Relaxed surfaces of TcTaO4 (I41md)

Miller indices refer to the conventional cell with roughly a = 6.7 Å, c = 6.1 Å. A slab's termination, or an adsorbate's site, needn't be the most stable one. Unless it was free, the lattice is the bulk crystal's, which may come from another functional.

A (112) slab (40 O, 10 Ta and 10 Tc atoms), relaxed in r2SCAN with the first 20 atoms held:
60
Lattice="5.6452 0 0 0 9.6835 0 0 0 26.3858" pbc="T T F"
O 3.269 3.453 11.367
O 0.446 8.651 11.367
O 0.448 3.859 11.467
O 3.27 8.245 11.467
O 4.321 1.032 12.429
O 1.498 1.388 12.429
O 4.408 5.824 12.477
O 1.585 6.28 12.477
Tc 0.293 0 13.12
Tc 3.116 2.421 13.12
Ta 0.384 4.842 13.271
Ta 3.206 7.263 13.271
O 1.939 3.809 13.857
O 4.761 8.295 13.857
O 4.763 3.403 13.957
O 1.94 8.701 13.957
O 0.168 5.874 14.919
O 2.99 6.23 14.919
O 0.255 0.982 14.967
O 3.078 1.438 14.967
O 1.393 1.069 7.466
O 4.165 1.403 7.455
O 1.394 5.917 7.579
O 4.211 6.249 7.596
Tc 0.062 2.353 7.996
Tc 2.875 0.218 8.158
Ta 2.95 4.993 8.381
Ta 0.135 7.149 8.395
O 4.504 3.811 8.804
O 1.689 8.352 8.843
O 1.729 3.416 8.939
O 4.568 8.726 8.937
O 2.918 0.985 9.97
O 2.832 5.875 10.017
O 0.01 6.24 10.018
O 0.111 1.409 10.088
Tc 4.438 4.794 10.642
Tc 1.626 7.322 10.643
Ta 4.556 0.004 10.758
Ta 1.665 2.449 10.773
Tc 1.783 4.876 15.636
Tc 4.597 7.253 15.649
Ta 1.957 0.073 15.813
Ta 4.761 2.312 15.775
O 3.43 3.815 16.349
O 3.419 8.601 16.28
O 0.597 3.473 16.357
O 0.586 8.324 16.365
O 1.6 1.084 17.462
O 4.428 1.401 17.46
O 1.744 5.895 17.462
O 4.567 6.231 17.508
Ta 3.313 4.659 18.027
Tc 0.403 2.581 18.093
Ta 0.477 7.5 18.066
Tc 3.196 9.611 18.185
O 2.004 3.555 18.779
O 4.847 8.608 18.811
O 4.789 3.868 18.899
O 1.973 8.227 18.918
